Relaxed structures from a DFT study of C2H5 adsorbed on Si-terminated Mo5Si3(110)

They can include metastable forms and reference structures, such as a clean host or a free molecule. Learned potentials proposed many of the starting structures, and made any amorphous part.

A slab (C2H5Mo30Si24), relaxed in rev-vdW-DF2 with the first 21 atoms held:
61
Lattice="10.0396 0 0 -0.743 10.012 0 0 0 25" pbc="T T F"
Si 9.141 0.834 6
Si 7.344 2.503 6
Si 5.547 4.172 6
Si 3.75 5.84 6
Si 1.953 7.509 6
Si 0.156 9.178 6
Mo 6.842 0.161 7.01
Mo 1.4 1.508 7.01
Mo 3.248 3.498 7.01
Mo 7.846 4.845 7.01
Mo -0.346 6.835 7.01
Mo 4.251 8.183 7.01
Si 4.121 0.834 7.129
Si 0.527 4.172 7.129
Si 6.973 7.509 7.129
Mo 8.93 2.409 8.058
Mo 5.758 2.597 8.058
Mo 5.335 5.746 8.058
Mo 2.164 5.935 8.058
Mo 1.741 9.083 8.058
Mo 8.61 9.272 8.058
Mo 5.002 0.021 9.44
Si 0.767 0.806 9.383
Si 7.484 0.816 9.382
Mo 3.241 1.652 9.425
Mo 1.402 3.344 9.424
Si 3.874 4.167 9.377
Si 7.221 4.176 9.377
Mo -0.348 5 9.424
Mo 7.852 6.692 9.425
Si 0.286 7.536 9.382
Si 3.611 7.528 9.382
Mo 6.091 8.323 9.44
Mo 8.939 2.44 10.706
Mo 5.741 2.581 10.724
Mo 5.352 5.762 10.725
Mo 2.158 5.901 10.704
Mo 1.758 9.116 10.798
Mo 8.594 9.239 10.802
Mo 6.82 0.156 11.733
Mo 1.412 1.565 11.707
Mo 3.241 3.487 11.736
Mo 7.854 4.859 11.735
Mo -0.36 6.781 11.707
Mo 4.269 8.187 11.735
Si 0.527 4.173 11.845
Si 4.112 0.843 11.853
Si 6.979 7.501 11.85
Si 9.146 0.914 12.722
Si 7.338 2.509 12.745
Si 3.755 5.836 12.746
Si 1.94 7.425 12.716
Si 5.547 4.173 12.752
Si 0.162 9.19 12.867
C 0.143 9.158 14.793
H 9.243 7.198 15.031
H 8.096 8.553 15.053
H 1.149 8.827 15.11
H 0.76 0.179 15.152
C 9.104 8.238 15.368
H 9.129 8.246 16.469

A slab (C2H5Mo30Si24), relaxed in rev-vdW-DF2 with the first 21 atoms held:
61
Lattice="10.0396 0 0 -0.743 10.012 0 0 0 25" pbc="T T F"
Si 9.141 0.834 6
Si 7.344 2.503 6
Si 5.547 4.172 6
Si 3.75 5.84 6
Si 1.953 7.509 6
Si 0.156 9.178 6
Mo 6.842 0.161 7.01
Mo 1.4 1.508 7.01
Mo 3.248 3.498 7.01
Mo 7.846 4.845 7.01
Mo -0.346 6.835 7.01
Mo 4.251 8.183 7.01
Si 4.121 0.834 7.129
Si 0.527 4.172 7.129
Si 6.973 7.509 7.129
Mo 8.93 2.409 8.058
Mo 5.758 2.597 8.058
Mo 5.335 5.746 8.058
Mo 2.164 5.935 8.058
Mo 1.741 9.083 8.058
Mo 8.61 9.272 8.058
Si 0.773 0.832 9.383
Si 7.464 0.83 9.397
Mo 3.236 1.656 9.409
Mo 1.408 3.354 9.428
Si 3.877 4.17 9.382
Si 7.216 4.169 9.384
Mo -0.355 4.99 9.429
Mo 7.856 6.687 9.409
Si 0.278 7.511 9.381
Si 3.632 7.514 9.397
Mo 6.086 8.338 9.447
Mo 5.013 0.01 9.45
Mo 8.936 2.415 10.72
Mo 5.76 2.559 10.743
Mo 5.329 5.779 10.736
Mo 2.157 5.925 10.725
Mo 1.772 9.081 10.733
Mo 8.572 9.272 10.74
Mo 1.401 1.517 11.735
Mo 3.235 3.493 11.732
Mo 7.853 4.851 11.735
Mo -0.357 6.821 11.729
Si 4.049 0.894 11.774
Si 0.526 4.17 11.844
Si 7.026 7.452 11.777
Mo 6.802 0.111 11.891
Mo 4.279 8.218 11.887
Si 5.549 4.174 12.741
Si 0.154 9.176 12.739
Si 9.159 0.847 12.762
Si 7.358 2.523 12.761
Si 3.737 5.817 12.771
Si 1.921 7.484 12.76
H 4.304 8.626 13.831
C 5.228 9.324 13.82
H 5.499 0.214 14.246
H 6.727 7.829 14.425
C 6.199 8.708 14.829
H 6.963 9.443 15.125
H 5.671 8.382 15.743

A slab (C2H5Mo30Si24), relaxed in rev-vdW-DF2 with the first 21 atoms held:
61
Lattice="10.0396 0 0 -0.743 10.012 0 0 0 25" pbc="T T F"
Si 9.141 0.834 6
Si 7.344 2.503 6
Si 5.547 4.172 6
Si 3.75 5.84 6
Si 1.953 7.509 6
Si 0.156 9.178 6
Mo 6.842 0.161 7.01
Mo 1.4 1.508 7.01
Mo 3.248 3.498 7.01
Mo 7.846 4.845 7.01
Mo -0.346 6.835 7.01
Mo 4.251 8.183 7.01
Si 4.121 0.834 7.129
Si 0.527 4.172 7.129
Si 6.973 7.509 7.129
Mo 8.93 2.409 8.058
Mo 5.758 2.597 8.058
Mo 5.335 5.746 8.058
Mo 2.164 5.935 8.058
Mo 1.741 9.083 8.058
Mo 8.61 9.272 8.058
Mo 4.996 0.006 9.424
Si 0.776 0.838 9.377
Si 7.468 0.829 9.377
Mo 3.247 1.663 9.425
Mo 1.407 3.355 9.425
Si 3.88 4.199 9.382
Si 7.205 4.191 9.382
Mo -0.354 4.986 9.44
Mo 7.853 6.696 9.44
Si 0.295 7.49 9.382
Si 3.618 7.481 9.383
Mo 6.092 8.326 9.425
Mo 8.946 2.425 10.724
Mo 5.752 2.564 10.704
Mo 1.751 9.115 10.706
Mo 8.593 9.256 10.724
Mo 5.352 5.778 10.798
Mo 2.149 5.901 10.802
Mo 6.836 0.149 11.736
Mo 1.408 1.521 11.736
Mo 3.235 3.443 11.707
Mo 7.864 4.85 11.735
Mo -0.367 6.831 11.734
Mo 4.263 8.239 11.708
Si 4.122 0.835 11.845
Si 0.534 4.164 11.851
Si 6.964 7.517 11.853
Si 7.349 2.499 12.746
Si 5.535 4.087 12.717
Si 1.958 7.588 12.721
Si 0.15 9.184 12.745
Si 9.141 0.835 12.752
Si 3.757 5.854 12.867
C 3.734 5.813 14.794
H 2.823 3.838 15.02
H 1.656 5.176 15.046
H 4.744 5.497 15.112
H 3.592 6.843 15.156
C 2.668 4.874 15.361
H 2.692 4.876 16.462

A slab (C2H5Mo30Si24), relaxed in rev-vdW-DF2 with the first 21 atoms held:
61
Lattice="10.0396 0 0 -0.743 10.012 0 0 0 25" pbc="T T F"
Si 9.141 0.834 6
Si 7.344 2.503 6
Si 5.547 4.172 6
Si 3.75 5.84 6
Si 1.953 7.509 6
Si 0.156 9.178 6
Mo 6.842 0.161 7.01
Mo 1.4 1.508 7.01
Mo 3.248 3.498 7.01
Mo 7.846 4.845 7.01
Mo -0.346 6.835 7.01
Mo 4.251 8.183 7.01
Si 4.121 0.834 7.129
Si 0.527 4.172 7.129
Si 6.973 7.509 7.129
Mo 8.93 2.409 8.058
Mo 5.758 2.597 8.058
Mo 5.335 5.746 8.058
Mo 2.164 5.935 8.058
Mo 1.741 9.083 8.058
Mo 8.61 9.272 8.058
Mo 5.002 0.02 9.44
Si 0.768 0.807 9.382
Si 7.483 0.815 9.382
Mo 3.242 1.651 9.425
Mo 1.402 3.343 9.425
Si 3.872 4.168 9.377
Si 7.22 4.177 9.377
Mo -0.348 5 9.424
Mo 7.853 6.692 9.425
Si 0.287 7.537 9.383
Si 3.61 7.528 9.382
Mo 6.091 8.322 9.44
Mo 8.936 2.442 10.704
Mo 5.742 2.581 10.724
Mo 5.352 5.762 10.724
Mo 2.155 5.903 10.706
Mo 1.757 9.117 10.802
Mo 8.593 9.24 10.798
Mo 6.825 0.156 11.735
Mo 1.414 1.562 11.707
Mo 3.241 3.485 11.735
Mo 7.852 4.856 11.737
Mo -0.357 6.779 11.708
Mo 4.273 8.187 11.733
Si 0.527 4.17 11.845
Si 4.114 0.842 11.851
Si 6.982 7.5 11.853
Si 9.153 0.918 12.717
Si 7.339 2.507 12.746
Si 3.756 5.834 12.745
Si 1.948 7.429 12.722
Si 5.547 4.171 12.752
Si 0.151 9.164 12.867
C 0.179 9.209 14.794
H 1.871 1.156 15.001
H 2.267 9.807 15.047
H 9.215 9.543 15.114
H 0.305 8.178 15.159
C 2.004 0.121 15.356
H 1.977 0.132 16.456

A slab (C2H5Mo30Si24), relaxed in rev-vdW-DF2 with the first 21 atoms held:
61
Lattice="10.0396 0 0 -0.743 10.012 0 0 0 25" pbc="T T F"
Si 9.141 0.834 6
Si 7.344 2.503 6
Si 5.547 4.172 6
Si 3.75 5.84 6
Si 1.953 7.509 6
Si 0.156 9.178 6
Mo 6.842 0.161 7.01
Mo 1.4 1.508 7.01
Mo 3.248 3.498 7.01
Mo 7.846 4.845 7.01
Mo -0.346 6.835 7.01
Mo 4.251 8.183 7.01
Si 4.121 0.834 7.129
Si 0.527 4.172 7.129
Si 6.973 7.509 7.129
Mo 8.93 2.409 8.058
Mo 5.758 2.597 8.058
Mo 5.335 5.746 8.058
Mo 2.164 5.935 8.058
Mo 1.741 9.083 8.058
Mo 8.61 9.272 8.058
Mo 4.998 0.016 9.44
Si 0.78 0.834 9.377
Si 7.447 0.848 9.382
Mo 3.241 1.652 9.425
Mo 1.417 3.361 9.424
Si 3.901 4.181 9.383
Si 7.194 4.163 9.382
Mo -0.364 4.983 9.425
Mo 7.852 6.692 9.425
Si 0.276 7.507 9.377
Si 3.646 7.494 9.382
Mo 6.095 8.327 9.44
Mo 8.963 2.417 10.704
Mo 2.134 5.923 10.706
Mo 1.756 9.101 10.724
Mo 8.594 9.254 10.724
Mo 5.728 2.578 10.797
Mo 5.368 5.764 10.802
Mo 6.839 0.143 11.735
Mo 1.411 1.515 11.736
Mo 3.193 3.482 11.708
Mo 7.899 4.862 11.707
Mo -0.358 6.827 11.735
Mo 4.254 8.204 11.733
Si 0.526 4.171 11.845
Si 4.112 0.843 11.853
Si 6.981 7.502 11.851
Si 9.146 0.829 12.746
Si 7.427 2.521 12.716
Si 3.671 5.83 12.722
Si 1.946 7.514 12.745
Si 0.155 9.178 12.752
Si 5.534 4.164 12.867
C 5.575 4.187 14.794
H 7.489 5.222 15.013
H 5.954 3.199 15.109
H 6.079 6.3 15.052
H 4.539 4.264 15.158
C 6.447 5.309 15.362
H 6.452 5.281 16.463
